Relaxed crystal structures

CuNbO3(CO2) (P4mm), relaxed in r2SCAN+rVV10:
{"group": "P4mm", "cell": {"a": 3.879, "c": 7.554}, "sites": [["Cu", "1a", 0, 0, 0], ["Nb", "1b", 0.5, 0.5, 0.2075], ["C", "1a", 0, 0, 0.5788], ["O", "1a", 0, 0, 0.4266], ["O", "1a", 0, 0, 0.7335], ["O", "1b", 0.5, 0.5, 0.4355], ["O", "2c", 0.5, 0, 0.1318]]}

CuNbO3(CO2) (P21), relaxed in r2SCAN+rVV10:
{"group": "P2_1", "cell": {"a": 3.909, "b": 7.351, "c": 7.01, "beta": 97.21}, "sites": [["Nb", "2a", 0.0672, 0.01, 0.0475], ["O", "2a", 0.524, 0.0207, 0.0343], ["O", "2a", 0.9857, 0.2574, 0.9119], ["O", "2a", 0.0881, 0.1476, 0.2959], ["O", "2a", 0.0704, 0.45, 0.2523], ["C", "2a", 0.1877, 0.3096, 0.3525], ["O", "2a", 0.3843, 0.3369, 0.5045], ["Cu", "2a", 0.6888, 0.2087, 0.6793]]}

CuNbO3(CO2) (P21), relaxed in r2SCAN+rVV10:
{"group": "P2_1", "cell": {"a": 3.933, "b": 3.665, "c": 15.417, "beta": 93.67}, "sites": [["Nb", "2a", 0.0793, 0.25, 0.0945], ["O", "2a", 0.0573, 0.25, 0.2211], ["O", "2a", 0.5374, 0.2495, 0.0939], ["O", "2a", 0.0161, 0.7498, 0.0519], ["Cu", "2a", 0.0276, 0.7489, 0.2365], ["O", "2a", 0.6335, 0.9022, 0.3641], ["C", "2a", 0.4522, 1.0959, 0.3989], ["O", "2a", 0.2718, 0.286, 0.435]]}

CuNbO3(CO2) (P-1), no spin, relaxed in r2SCAN+rVV10:
{"group": "P-1", "cell": {"a": 3.939, "b": 3.719, "c": 30.463, "alpha": 87.59, "beta": 89.22, "gamma": 89.21}, "sites": [["Cu", "1a", 0, 0, 0], ["Cu", "1e", 0.5, 0.5, 0], ["O", "2i", 0.2253, 0.2612, 0.0397], ["Nb", "2i", 0.1687, 0.2358, 0.1022], ["O", "2i", 0.7124, 0.234, 0.1027], ["O", "2i", 0.2268, 0.7283, 0.121], ["O", "2i", 0.226, 0.21, 0.1747], ["Nb", "2i", 0.2799, 0.703, 0.1947], ["O", "2i", 0.7364, 0.7014, 0.1941], ["O", "2i", 0.2179, 0.6824, 0.2585], ["Cu", "2i", 0.1853, 0.1791, 0.2657], ["O", "2i", 0.7485, 0.3004, 0.3289], ["C", "2i", 0.5617, 0.4876, 0.3474], ["O", "2i", 0.3755, 0.6708, 0.3665], ["O", "2i", 0.8817, 0.136, 0.4248], ["C", "2i", 0.0569, 0.9555, 0.4471], ["O", "2i", 0.2315, 0.7755, 0.4695]]}

CuNbO3(CO2) (C2/m), relaxed in r2SCAN+rVV10:
{"group": "C2/m", "cell": {"a": 9.751, "b": 8.591, "c": 9.974, "beta": 98.83}, "sites": [["Nb", "4g", 0, 0.2016, 0], ["Nb", "4i", 0.7814, 0, 0.1312], ["O", "8j", 0.9314, 0.1629, 0.1759], ["O", "8j", 0.6434, 0.1621, 0.0725], ["O", "4i", 0.1333, 0, 0.0371], ["O", "4i", 0.7391, 0, 0.3155], ["C", "4i", 0.6648, 0, 0.4163], ["O", "8j", 0.6337, 0.1303, 0.463], ["Cu", "8j", 0.5322, 0.2517, 0.3283], ["C", "4i", 0.2809, 0, 0.277], ["O", "4i", 0.3846, 0, 0.2331], ["O", "4i", 0.178, 0, 0.3225]]}

CuNbO3(CO2) (C2/m), no spin, relaxed in r2SCAN+rVV10:
{"group": "C2/m", "cell": {"a": 9.559, "b": 8.582, "c": 22.075, "beta": 90.36}, "sites": [["Cu", "4g", 0, 0.1539, 0], ["Cu", "4i", 0.784, 0, 0.061], ["O", "4i", 0.3163, 0, 0.0074], ["O", "8j", 0.1041, 0.1646, 0.0708], ["Nb", "4i", 0.2684, 0, 0.0859], ["O", "8j", 0.3807, 0.1671, 0.118], ["O", "4i", 0.875, 0, 0.134], ["Nb", "8j", 1.0208, 0.1985, 0.1501], ["O", "4i", 0.1358, 0, 0.1663], ["O", "8j", 0.6463, 0.1618, 0.1844], ["Nb", "4i", 0.7743, 0, 0.2166], ["O", "8j", 0.9194, 0.1587, 0.2304], ["O", "4i", 0.6886, 0, 0.2952], ["C", "4i", 0.5973, 0, 0.341], ["O", "8j", 0.5575, 0.1303, 0.3612], ["Cu", "8j", 0.4951, 0.2606, 0.2995], ["C", "4i", 0.2822, 0, 0.2706], ["O", "4i", 0.3815, 0, 0.2406], ["O", "4i", 0.1857, 0, 0.3025], ["O", "4i", 0.9283, 0, 0.3732], ["C", "4i", 1.0132, 0, 0.4113], ["O", "4i", 0.0998, 0, 0.4481], ["C", "4f", 0.25, 0.25, 0.5], ["O", "8j", 0.3288, 0.256, 0.4602]]}

CuNbO3(CO2) (P-3), relaxed in r2SCAN+rVV10:
{"group": "P-3", "cell": {"a": 5.258, "c": 44.008}, "sites": [["Nb", "2d", "1/3", "2/3", 0.0061], ["Cu", "2c", 0, 0, 0.041], ["O", "6g", 0.9856, 0.3576, 0.0249], ["Nb", "2c", 0, 0, 0.1127], ["Nb", "2d", "1/3", "2/3", 0.1003], ["Cu", "2d", "2/3", "1/3", 0.0656], ["Cu", "2d", "2/3", "1/3", 0.1474], ["O", "6g", 0.652, 0.6908, 0.1313], ["O", "6g", 0.6813, 0.9758, 0.0816], ["Nb", "2d", "2/3", "1/3", 0.2192], ["Nb", "2c", 0, 0, 0.2074], ["Cu", "2d", "1/3", "2/3", 0.1722], ["Cu", "2d", "1/3", "2/3", 0.2441], ["O", "6g", 0.3215, 0.0246, 0.2375], ["O", "6g", 0.3465, 0.3069, 0.188], ["C", "2c", 0, 0, 0.3218], ["O", "2c", 0, 0, 0.2955], ["O", "2c", 0, 0, 0.3483], ["C", "2d", "1/3", "2/3", 0.3588], ["O", "2d", "1/3", "2/3", 0.3323], ["O", "2d", "1/3", "2/3", 0.3851], ["C", "2d", "2/3", "1/3", 0.3975], ["O", "2d", "2/3", "1/3", 0.3711], ["O", "2d", "2/3", "1/3", 0.4239], ["C", "2c", 0, 0, 0.4402], ["O", "2c", 0, 0, 0.4138], ["O", "2c", 0, 0, 0.4666], ["C", "2d", "1/3", "2/3", 0.4802], ["O", "2d", "1/3", "2/3", 0.4539], ["O", "2d", "1/3", "2/3", 0.5066]]}

CuNbO3(CO2) (P1), relaxed in r2SCAN+rVV10:
{"group": "P1", "cell": {"a": 3.963, "b": 3.779, "c": 74.679, "alpha": 90.15, "beta": 88.42, "gamma": 89.62}, "sites": [["Cu", "1a", 0.97, 0.5, 0], ["O", "1a", 1.0017, 0.0015, 0.0027], ["Nb", "1a", 0.0491, 0.0033, 0.0286], ["O", "1a", 0.5011, 0.0022, 0.0288], ["O", "1a", 0.987, 0.5036, 0.0362], ["O", "1a", 0.962, 0.005, 0.0583], ["Nb", "1a", 0.8965, 0.5055, 0.0654], ["O", "1a", 0.4474, 0.5061, 0.0648], ["O", "1a", 0.9424, 0.5062, 0.0906], ["Nb", "1a", -0.0119, 0.5065, 0.1159], ["O", "1a", 0.4367, 0.5059, 0.1164], ["O", "1a", 0.9191, 0.007, 0.1228], ["O", "1a", 0.9007, 0.5081, 0.1452], ["Nb", "1a", 0.8324, 0.0092, 0.1521], ["O", "1a", 0.381, 0.0074, 0.152], ["O", "1a", 0.8738, 0.0154, 0.1775], ["Cu", "1a", 0.1233, 0.236, 0.1943], ["Cu", "1a", 0.6395, 0.766, 0.1947], ["O", "1a", 0.3805, 0.4896, 0.2097], ["Cu", "1a", 0.1195, 0.738, 0.2261], ["Cu", "1a", 0.6204, 0.2381, 0.2261], ["O", "1a", 0.8601, -0.0126, 0.2426], ["Cu", "1a", 0.1024, 0.237, 0.2589], ["Cu", "1a", 0.6033, 0.7368, 0.2589], ["O", "1a", 0.3461, 0.4855, 0.2752], ["Cu", "1a", 0.0727, 0.7381, 0.2908], ["Cu", "1a", 0.5878, 0.2083, 0.2904], ["O", "1a", 0.8043, -0.042, 0.3076], ["Nb", "1a", 0.7364, -0.035, 0.333], ["O", "1a", 0.2848, -0.0325, 0.3332], ["O", "1a", 0.7974, 0.4657, 0.3399], ["O", "1a", 0.7926, -0.0335, 0.3623], ["Nb", "1a", 0.8544, 0.4668, 0.3692], ["O", "1a", 0.3035, 0.4663, 0.3687], ["O", "1a", 0.7825, 0.4684, 0.3945], ["Nb", "1a", 0.7106, 0.4704, 0.4197], ["O", "1a", 0.2615, 0.4709, 0.4202], ["O", "1a", 0.7719, -0.0294, 0.4266], ["O", "1a", 0.7695, 0.4717, 0.4491], ["Nb", "1a", 0.8309, -0.0281, 0.456], ["O", "1a", 0.2799, -0.0287, 0.4555], ["O", "1a", 0.759, -0.0261, 0.4812], ["Nb", "1a", 0.6868, -0.0241, 0.5065], ["O", "1a", 0.2372, -0.0234, 0.507], ["O", "1a", 0.7449, 0.4762, 0.5136], ["O", "1a", 0.7469, -0.0228, 0.5357], ["Nb", "1a", 0.8011, 0.4777, 0.5433], ["O", "1a", 0.2533, 0.4766, 0.5431], ["O", "1a", 0.7268, 0.4787, 0.5692], ["Cu", "1a", 0.6923, -0.0225, 0.5719], ["C", "1a", 0.064, 0.3106, 0.6046], ["O", "1a", 0.8809, 0.5, 0.6124], ["O", "1a", 0.2477, 0.1169, 0.597], ["C", "1a", 0.5529, 0.8162, 0.645], ["O", "1a", 0.7237, 0.6458, 0.654], ["O", "1a", 0.3822, -0.0134, 0.6359], ["C", "1a", 0.0324, 0.3177, 0.6852], ["O", "1a", 0.8545, 0.4859, 0.6945], ["O", "1a", 0.2102, 0.1495, 0.6759], ["C", "1a", 0.5111, 0.8199, 0.7255], ["O", "1a", 0.6787, 0.6532, 0.7349], ["O", "1a", 0.3436, -0.0135, 0.7162], ["C", "1a", 0.9902, 0.3219, 0.7658], ["O", "1a", 0.813, 0.4894, 0.7752], ["O", "1a", 0.1674, 0.1544, 0.7564], ["C", "1a", 0.4694, 0.824, 0.8061], ["O", "1a", 0.6368, 0.6575, 0.8155], ["O", "1a", 0.3019, -0.0095, 0.7967], ["C", "1a", 0.9485, 0.3262, 0.8464], ["O", "1a", 0.7712, 0.4938, 0.8557], ["O", "1a", 0.1258, 0.1585, 0.837], ["C", "1a", 0.4278, 0.8282, 0.8867], ["O", "1a", 0.596, 0.661, 0.896], ["O", "1a", 0.2596, -0.0046, 0.8774], ["C", "1a", 0.9065, 0.3308, 0.9269], ["O", "1a", 0.7265, 0.5022, 0.9359], ["O", "1a", 0.0867, 0.1595, 0.9179], ["C", "1a", 0.3757, 0.8295, 0.9673], ["O", "1a", 0.5515, 0.6366, 0.9749], ["O", "1a", 0.2007, 0.0181, 0.9595]]}

CuNbO3(CO2) (Pbca), relaxed in r2SCAN+rVV10:
{"group": "Pbca", "cell": {"a": 24.188, "b": 5.807, "c": 4.922}, "sites": [["Cu", "8c", 0.1025, 0.9877, 0.8772], ["Nb", "8c", 0.197, 0.0572, 0.3967], ["O", "8c", 0.1625, 0.1441, 0.0592], ["O", "8c", 0.1462, 0.8835, 0.5691], ["O", "8c", 0.2515, 0.8649, 0.2127], ["C", "8c", 0.0069, 0.0618, 0.1311], ["O", "8c", 0.0569, 0.1034, 0.1754], ["O", "8c", 0.0328, 0.8868, 0.7161]]}

CuNbO3(CO2) (C2/c), relaxed in r2SCAN+rVV10:
{"group": "C2/c", "cell": {"a": 47.782, "b": 5.704, "c": 5.023, "beta": 90.47}, "sites": [["Cu", "4e", 0, 0.1657, 0.25], ["Nb", "8f", 0.0466, 0.3125, 0.7166], ["O", "8f", 0.0268, 0.3981, 0.3926], ["O", "8f", 0.0244, 0.0948, 0.8619], ["O", "8f", 0.075, 0.1256, 0.538], ["O", "8f", 0.0717, 0.6186, 0.5417], ["Nb", "8f", 0.1002, 0.8093, 0.7211], ["O", "8f", 0.1173, 0.8903, 0.3847], ["O", "8f", 0.1262, 0.6318, 0.891], ["Cu", "8f", 0.1477, 0.7341, 0.203], ["O", "8f", 0.1699, 0.8554, 0.5017], ["O", "8f", 0.184, 0.6339, 0.0595], ["C", "8f", 0.1953, 0.8116, 0.4715], ["C", "8f", 0.2035, 0.684, 0.2189], ["O", "8f", 0.229, 0.6381, 0.1896], ["O", "8f", 0.2146, 0.8636, 0.6319], ["Cu", "4c", 0.25, 0.75, 0.5]]}

CuNbO3(CO2) (P21/c), relaxed in r2SCAN+rVV10:
{"group": "P2_1/c", "cell": {"a": 12.529, "b": 4.732, "c": 5.832, "beta": 79.51}, "sites": [["Nb", "4e", 0.1111, 0.0086, 0.2859], ["O", "4e", 0.2285, 0.2272, 0.2796], ["O", "4e", 0.1661, 0.7817, 0.017], ["O", "4e", 0.964, 0.7894, 0.3879], ["Cu", "4e", 0.3064, 0.9986, 0.9083], ["C", "4e", 0.487, 0.8651, 0.0681], ["O", "4e", 0.3924, 0.7658, 0.083], ["O", "4e", 0.4379, 0.2398, 0.8453]]}

CuNbO3(CO2) (P-1), relaxed in r2SCAN+rVV10:
{"group": "P-1", "cell": {"a": 24.157, "b": 5.804, "c": 4.965, "alpha": 89.18, "beta": 88.97, "gamma": 82.28}, "sites": [["Cu", "2i", -0.0006, 0.157, 0.2508], ["Nb", "2i", 0.0945, 0.2917, 0.7549], ["Nb", "2i", 0.0936, 0.654, 0.2526], ["O", "2i", 0.0572, 0.395, 0.4353], ["O", "2i", 0.0561, 0.6054, 0.9274], ["O", "2i", 0.0465, 0.1303, 0.9367], ["O", "2i", 0.0456, 0.8797, 0.4256], ["O", "2i", 0.1494, 0.0658, 0.5746], ["O", "2i", 0.1492, 0.8221, 0.0751], ["O", "2i", 0.1456, 0.5632, 0.579], ["O", "2i", 0.1451, 0.3347, 0.0794], ["Nb", "2i", 0.2003, 0.7257, 0.7548], ["Nb", "2i", 0.2012, 0.1076, 0.2526], ["O", "2i", 0.235, 0.7909, 0.4133], ["O", "2i", 0.2347, 0.006, 0.912], ["O", "2i", 0.2524, 0.524, 0.9213], ["O", "2i", 0.2526, 0.2527, 0.4172], ["Cu", "2i", 0.2957, 0.6005, 0.2274], ["Cu", "2i", 0.2958, 0.1255, 0.7252], ["O", "2i", 0.3401, 0.6931, 0.5225], ["O", "2i", 0.3401, 0.9825, 0.0239], ["O", "2i", 0.3678, 0.4577, 0.0754], ["O", "2i", 0.3678, 0.1894, 0.5724], ["C", "2i", 0.3909, 0.6215, 0.4854], ["C", "2i", 0.3909, 0.9986, 0.9867], ["C", "2i", 0.4068, 0.4857, 0.23], ["C", "2i", 0.4068, 0.1176, 0.7286], ["O", "2i", 0.4578, 0.4123, 0.1938], ["O", "2i", 0.4577, 0.1353, 0.692], ["O", "2i", 0.4296, 0.6515, 0.6413], ["O", "2i", 0.4296, 0.9254, 0.1439], ["Cu", "1h", 0.5, 0.5, 0.5], ["Cu", "1d", 0.5, 0, 0]]}

CuNbO3(CO2) (Pccn), relaxed in r2SCAN+rVV10:
{"group": "Pccn", "cell": {"a": 9.745, "b": 13.325, "c": 5.651}, "sites": [["Cu", "8e", 0.2306, 0.1367, 0.005], ["Nb", "8e", 0.1245, 0.5797, 0.5475], ["C", "8e", 0.0025, 0.2037, 0.5432], ["O", "8e", 0.018, 0.6206, 0.8492], ["O", "8e", 0.0817, 0.0597, 0.0774], ["O", "8e", 0.0913, 0.7289, 0.4613], ["O", "8e", 0.1175, 0.2186, 0.4401], ["O", "8e", 0.2196, 0.579, 0.2498]]}

CuNbO3(CO2) (Pccn), relaxed in r2SCAN:
{"group": "Pccn", "cell": {"a": 9.764, "b": 13.475, "c": 5.691}, "sites": [["Cu", "8e", 0.2309, 0.1365, 0.0088], ["Nb", "8e", 0.1245, 0.5797, 0.546], ["C", "8e", 0.0029, 0.2057, 0.5508], ["O", "8e", 0.0192, 0.6235, 0.8432], ["O", "8e", 0.0828, 0.0583, 0.0745], ["O", "8e", 0.0895, 0.7268, 0.4528], ["O", "8e", 0.1179, 0.2191, 0.4487], ["O", "8e", 0.2212, 0.5784, 0.2514]]}
